Relaxed structures: P42/mnm Ti2N(110) on I4/mmm Ba2HfS4(110)

5 cells of Ti2N(110) on 2 of Ba2HfS4(110), with [1-10] along [1-10]; the film is strained by +4.1% and −0.2% in the plane and −0.9% along its normal. The learned potential PET-MAD placed the film on the substrate, for up to three pairs of terminations. DFT then relaxed up to 6 Å on each side of the interface, with the rest of the substrate held and the rest of the film rigid, and the same atoms of each slab alone.

The strained slab of P42/mnm Ti2N(110) alone (40 N and 80 Ti atoms), relaxed in r2SCAN+rVV10:
120
Lattice="6.9609 0 0 0 15.7373 0 0 0 25.6" pbc="T T F"
N 2.535 2.25 6.604
N 2.535 5.397 6.604
N 2.535 8.545 6.604
N 2.535 11.692 6.604
N 2.535 14.84 6.604
Ti 1.117 0.676 6.832
Ti 3.95 0.676 6.832
N 6.014 0.676 6.819
Ti 1.117 3.824 6.832
Ti 3.95 3.824 6.832
N 6.014 3.824 6.819
Ti 1.117 6.971 6.832
Ti 3.95 6.971 6.832
N 6.014 6.971 6.819
Ti 1.117 10.118 6.832
Ti 3.95 10.118 6.832
N 6.014 10.118 6.819
Ti 1.117 13.266 6.832
Ti 3.95 13.266 6.832
N 6.014 13.266 6.819
Ti 6.015 2.25 8.071
Ti 6.015 5.397 8.071
Ti 6.015 8.545 8.071
Ti 6.015 11.692 8.071
Ti 6.015 14.84 8.071
Ti 2.533 2.25 8.76
Ti 2.533 5.397 8.76
Ti 2.533 8.545 8.76
Ti 2.533 11.692 8.76
Ti 2.533 14.84 8.76
Ti 0.475 0.676 10.158
N 2.533 0.676 10.175
Ti 4.591 0.676 10.158
N 6.014 2.25 10.159
Ti 0.475 3.823 10.158
N 2.533 3.824 10.175
Ti 4.591 3.824 10.158
N 6.014 5.397 10.159
Ti 0.475 6.971 10.158
N 2.533 6.971 10.175
Ti 4.591 6.971 10.158
N 6.014 8.545 10.159
Ti 0.475 10.118 10.158
N 2.533 10.119 10.175
Ti 4.591 10.119 10.158
N 6.014 11.692 10.159
Ti 0.475 13.266 10.158
N 2.533 13.266 10.175
Ti 4.591 13.266 10.158
N 6.014 14.84 10.159
Ti 2.533 2.25 11.564
Ti 2.533 5.397 11.564
Ti 2.533 8.545 11.564
Ti 2.533 11.692 11.564
Ti 2.533 14.84 11.564
Ti 6.014 2.249 12.209
Ti 6.014 5.397 12.209
Ti 6.014 8.544 12.209
Ti 6.014 11.692 12.209
Ti 6.014 14.839 12.209
Ti 1.116 0.672 13.615
Ti 3.947 0.683 13.615
N 6.011 0.678 13.613
N 2.532 2.251 13.615
Ti 1.116 3.819 13.615
Ti 3.947 3.831 13.615
N 6.011 3.826 13.613
N 2.532 5.399 13.615
Ti 1.116 6.967 13.615
Ti 3.947 6.978 13.615
N 6.011 6.973 13.613
N 2.532 8.546 13.615
Ti 1.116 10.114 13.615
Ti 3.947 10.126 13.615
N 6.011 10.121 13.613
N 2.532 11.693 13.615
Ti 1.116 13.262 13.615
Ti 3.947 13.273 13.615
N 6.011 13.268 13.613
N 2.532 14.841 13.615
Ti 6.013 2.251 14.982
Ti 6.013 5.399 14.982
Ti 6.013 8.546 14.982
Ti 6.013 11.694 14.982
Ti 6.013 14.841 14.982
Ti 2.533 2.25 15.666
Ti 2.533 5.398 15.666
Ti 2.533 8.545 15.666
Ti 2.533 11.693 15.666
Ti 2.533 14.84 15.666
Ti 0.468 0.675 17.012
Ti 4.596 0.676 17.011
N 6.013 2.25 16.983
Ti 0.468 3.822 17.012
Ti 4.596 3.824 17.011
N 6.013 5.397 16.983
Ti 0.468 6.97 17.012
Ti 4.596 6.971 17.011
N 6.013 8.545 16.983
Ti 0.468 10.117 17.012
Ti 4.596 10.118 17.011
N 6.013 11.692 16.983
Ti 0.468 13.265 17.012
Ti 4.596 13.266 17.011
N 6.013 14.84 16.983
N 2.533 0.677 17.157
N 2.533 3.824 17.157
N 2.533 6.972 17.157
N 2.533 10.119 17.157
N 2.533 13.267 17.157
Ti 2.532 2.25 18.425
Ti 2.532 5.397 18.425
Ti 2.532 8.545 18.425
Ti 2.532 11.692 18.425
Ti 2.532 14.84 18.425
Ti 6.005 2.247 18.933
Ti 6.005 5.394 18.933
Ti 6.005 8.542 18.933
Ti 6.005 11.689 18.933
Ti 6.005 14.837 18.933
